Relaxed structures: I-42m Cu2CdGeTe4(001) on P63/mmc Na3As(0001)

3 cells of Cu2CdGeTe4(001) on 5 of Na3As(0001), with [1-10] along [1-100]; the film is strained by −0.3% and −4.0% in the plane and +2.9% along its normal. The learned potential PET-MAD placed the film on the substrate, for up to three pairs of terminations. DFT then relaxed up to 6 Å on each side of the interface, with the rest of the substrate held and the rest of the film rigid, and the same atoms of each slab alone.

The interface (25 As, 12 Cd, 24 Cu, 12 Ge, 75 Na and 48 Te atoms), relaxed in r2SCAN+rVV10:
196
Lattice="0 8.6788 0 -12.5268 -4.3394 0 0 0 60.48" pbc="T T F"
Na -12.525 -1.445 7.818
Na -7.514 -1.445 7.818
Na -10.019 2.894 7.818
Na -5.009 2.894 7.818
Na -2.503 7.234 7.818
As -10.021 -2.895 9.247
As -7.516 1.444 9.247
As -2.505 1.444 9.247
As -5.01 5.784 9.247
As 0 5.784 9.247
Na -10.02 -0.002 9.328
Na -5.009 -0.002 9.328
Na -12.525 4.338 9.328
Na -7.515 4.338 9.328
Na -2.504 4.338 9.328
Na -7.522 -1.451 10.815
Na -10.027 2.888 10.815
Na -5.016 2.888 10.815
Na -0.006 2.888 10.815
Na -2.511 7.228 10.815
Na -10.034 -2.895 12.232
Na -7.528 1.445 12.232
Na -2.518 1.445 12.232
Na -5.023 5.784 12.232
Na -0.012 5.784 12.232
As -7.516 -1.446 13.751
Na -10.021 0 13.751
Na -5.011 0 13.751
Na 0 0 13.751
As -10.021 2.893 13.751
As -5.011 2.893 13.751
As 0 2.893 13.751
Na -7.516 4.339 13.751
Na -2.505 4.339 13.751
As -2.505 7.232 13.751
Na -10.021 -2.893 15.261
Na -7.516 1.446 15.261
Na -2.505 1.446 15.261
Na -5.011 5.786 15.261
Na 0 5.786 15.261
Na -7.516 -1.446 16.706
Na -10.021 2.893 16.706
Na -5.011 2.893 16.706
Na 0 2.893 16.706
Na -2.505 7.232 16.706
As -10.021 -2.893 18.216
Na -10.021 0 18.216
Na -5.011 0 18.216
Na 0 0 18.216
As -7.516 1.446 18.216
As -2.505 1.446 18.216
Na -7.516 4.339 18.216
Na -2.505 4.339 18.216
As -5.011 5.786 18.216
As 0 5.786 18.216
Na -7.516 -1.446 19.726
Na -10.021 2.893 19.726
Na -5.011 2.893 19.726
Na 0 2.893 19.726
Na -2.505 7.232 19.726
Na -10.021 -2.893 21.17
Na -7.516 1.446 21.17
Na -2.505 1.446 21.17
Na -5.011 5.786 21.17
Na 0 5.786 21.17
As -7.516 -1.446 22.68
Na -10.021 0 22.68
Na -5.011 0 22.68
Na 0 0 22.68
As -10.021 2.893 22.68
As -5.011 2.893 22.68
As 0 2.893 22.68
Na -7.516 4.339 22.68
Na -2.505 4.339 22.68
As -2.505 7.232 22.68
Na -7.552 1.429 24.083
Na -2.596 1.483 24.111
Na -5.04 5.797 24.138
Na -9.927 -2.934 24.161
Na -12.492 1.457 24.174
Na -7.425 -1.361 25.641
Na -12.439 -1.51 25.672
Na -5.218 2.95 25.741
Na -2.565 7.125 25.652
Na -9.896 2.867 25.781
As -7.598 1.39 26.894
As -2.113 1.166 26.993
As -5.018 5.971 27.004
As -9.898 -2.84 27.079
As -0.15 5.623 27.073
Na -2.632 4.239 27.248
Na -10.102 0.052 27.364
Na -7.45 4.28 27.376
Na -5.078 0.219 27.473
Na -12.154 4.001 27.695
Na -7.539 -1.415 28.683
Na -2.671 7.284 28.698
Na -0.002 2.558 28.811
Te -3.199 1.962 29.303
Cu -9.837 5.157 29.261
Cu -0.384 5.384 29.354
Na -8.577 1.969 29.495
Na -4.946 4.591 29.478
Te -10.881 0.124 30.767
Te -7.598 4.566 30.819
Te -11.669 -3.976 30.968
Te -2.436 5.238 30.993
Te -6.348 0.348 31.054
Cu -3.747 0.383 31.212
Cd -2.656 2.689 32.299
Ge -11.129 -1.895 32.522
Cd -11.176 2.357 32.527
Ge -6.9 2.517 32.54
Ge -2.779 7.377 32.533
Cd -6.929 -1.939 32.594
Te -8.922 2.443 34.223
Te -4.827 2.488 34.179
Te -0.611 2.483 34.204
Te -9.155 -1.89 34.257
Te -4.702 6.774 34.256
Te -0.828 6.845 34.254
Cu -9.019 0.296 35.556
Cu -4.84 0.294 35.557
Cu -0.668 0.296 35.556
Cu -9.015 4.633 35.557
Cu -4.843 4.636 35.556
Cu -0.664 4.633 35.557
Te -6.929 0.172 36.999
Te -11.104 0.419 37
Te -2.753 0.419 37
Te -11.105 4.511 36.999
Te -2.754 4.511 36.999
Te -6.929 4.758 37
Cd -11.109 -1.875 38.632
Cd -6.933 2.464 38.632
Cd -2.757 6.804 38.632
Ge -6.928 -1.873 38.651
Ge -11.104 2.466 38.651
Ge -2.752 2.466 38.651
Te -8.913 -1.874 40.357
Te -9.125 2.465 40.363
Te -4.738 2.466 40.357
Te -0.773 2.465 40.363
Te -4.949 6.804 40.363
Te -0.562 6.805 40.357
Cu -9.015 0.294 41.7
Cu -4.843 0.296 41.699
Cu -0.664 0.294 41.7
Cu -9.019 4.636 41.699
Cu -4.84 4.633 41.7
Cu -0.668 4.636 41.699
Te -11.105 0.172 43.142
Te -2.754 0.172 43.142
Te -6.929 0.419 43.143
Te -6.929 4.511 43.142
Te -11.104 4.758 43.143
Te -2.753 4.758 43.143
Ge -11.104 -1.873 44.794
Cd -6.933 -1.875 44.775
Cd -11.109 2.464 44.775
Ge -6.928 2.466 44.794
Cd -2.757 2.464 44.775
Ge -2.752 6.806 44.794
Te -9.125 -1.875 46.505
Te -8.913 2.466 46.5
Te -4.949 2.465 46.505
Te -0.562 2.466 46.5
Te -4.738 6.805 46.5
Te -0.773 6.804 46.505
Cu -9.019 0.296 47.842
Cu -4.84 0.294 47.843
Cu -0.668 0.296 47.842
Cu -9.015 4.633 47.843
Cu -4.843 4.636 47.842
Cu -0.664 4.633 47.843
Te -6.941 0.196 49.278
Te -11.095 0.401 49.279
Te -2.744 0.401 49.279
Te -11.117 4.535 49.278
Te -2.766 4.535 49.278
Te -6.919 4.74 49.279
Ge -6.928 -1.872 50.901
Ge -11.103 2.468 50.901
Ge -2.752 2.468 50.901
Cd -11.106 -1.874 50.983
Cd -6.931 2.466 50.983
Cd -2.755 6.805 50.983
Te -8.852 -2.1 52.644
Te -5.006 -1.619 52.645
Te -4.676 2.24 52.644
Te -9.182 2.721 52.645
Te -0.831 2.721 52.645
Te -0.501 6.579 52.644
Cu -9.018 0.31 52.687
Cu -0.667 0.31 52.687
Cu -4.842 4.65 52.687

The strained slab of I-42m Cu2CdGeTe4(001) alone (12 Cd, 24 Cu, 12 Ge and 48 Te atoms), relaxed in r2SCAN+rVV10:
96
Lattice="0 8.6788 0 -12.5268 -4.3394 0 0 0 35.84" pbc="T T F"
Cu -4.852 0.322 6.949
Cu -0.676 4.661 6.949
Te -11.398 -3.809 7.032
Te -10.834 0.102 7.033
Te -2.483 0.102 7.033
Te -7.223 0.531 7.031
Te -6.658 4.442 7.034
Cu -9.027 4.662 6.95
Te -3.047 4.87 7.031
Cd -6.948 -1.853 8.572
Cd -11.124 2.485 8.572
Cd -2.772 2.486 8.572
Ge -11.121 -1.853 8.77
Ge -6.946 2.486 8.77
Ge -2.77 6.825 8.77
Te -9.096 -1.864 10.417
Te -8.974 2.505 10.415
Te -4.92 2.475 10.417
Te -0.623 2.505 10.415
Te -4.798 6.844 10.415
Te -0.745 6.814 10.417
Cu -9.038 0.321 11.741
Cu -4.858 0.319 11.743
Cu -0.687 0.321 11.741
Cu -9.034 4.659 11.743
Cu -4.862 4.661 11.741
Cu -0.683 4.659 11.743
Te -6.948 0.197 13.184
Te -11.123 0.444 13.185
Te -2.772 0.444 13.185
Te -11.124 4.537 13.184
Te -2.773 4.536 13.184
Te -6.948 4.783 13.185
Cd -11.127 -1.85 14.817
Ge -6.947 -1.848 14.836
Ge -11.123 2.491 14.836
Cd -6.952 2.489 14.817
Ge -2.771 2.491 14.836
Cd -2.776 6.829 14.817
Te -8.932 -1.849 16.543
Te -9.143 2.49 16.548
Te -4.756 2.491 16.543
Te -0.792 2.49 16.548
Te -4.968 6.829 16.548
Te -0.581 6.83 16.543
Cu -9.034 0.319 17.886
Cu -4.862 0.321 17.884
Cu -0.683 0.319 17.886
Cu -9.038 4.661 17.884
Cu -4.858 4.659 17.886
Cu -0.687 4.661 17.884
Te -11.124 0.197 19.327
Te -2.773 0.197 19.327
Te -6.948 0.444 19.328
Te -6.948 4.536 19.327
Te -11.123 4.783 19.328
Te -2.772 4.783 19.328
Ge -11.123 -1.848 20.979
Cd -6.952 -1.85 20.96
Cd -11.127 2.489 20.96
Ge -6.947 2.491 20.979
Cd -2.776 2.489 20.96
Ge -2.771 6.831 20.979
Te -9.143 -1.849 22.691
Te -8.932 2.491 22.685
Te -4.968 2.49 22.691
Te -0.581 2.491 22.685
Te -4.756 6.83 22.685
Te -0.792 6.829 22.691
Cu -9.038 0.321 24.027
Cu -4.858 0.319 24.028
Cu -0.687 0.321 24.027
Cu -9.034 4.659 24.028
Cu -4.862 4.661 24.027
Cu -0.683 4.659 24.028
Te -6.96 0.221 25.463
Te -11.114 0.426 25.464
Te -2.763 0.426 25.464
Te -11.136 4.56 25.463
Te -2.785 4.56 25.463
Te -6.938 4.766 25.464
Ge -6.947 -1.847 27.086
Ge -11.122 2.493 27.086
Ge -2.771 2.493 27.086
Cd -11.125 -1.849 27.169
Cd -6.949 2.491 27.169
Cd -2.774 6.83 27.169
Te -8.871 -2.075 28.83
Te -5.025 -1.593 28.83
Te -4.695 2.265 28.83
Te -9.201 2.746 28.83
Te -0.85 2.746 28.83
Te -0.52 6.604 28.83
Cu -9.037 0.335 28.872
Cu -0.686 0.335 28.872
Cu -4.861 4.675 28.872
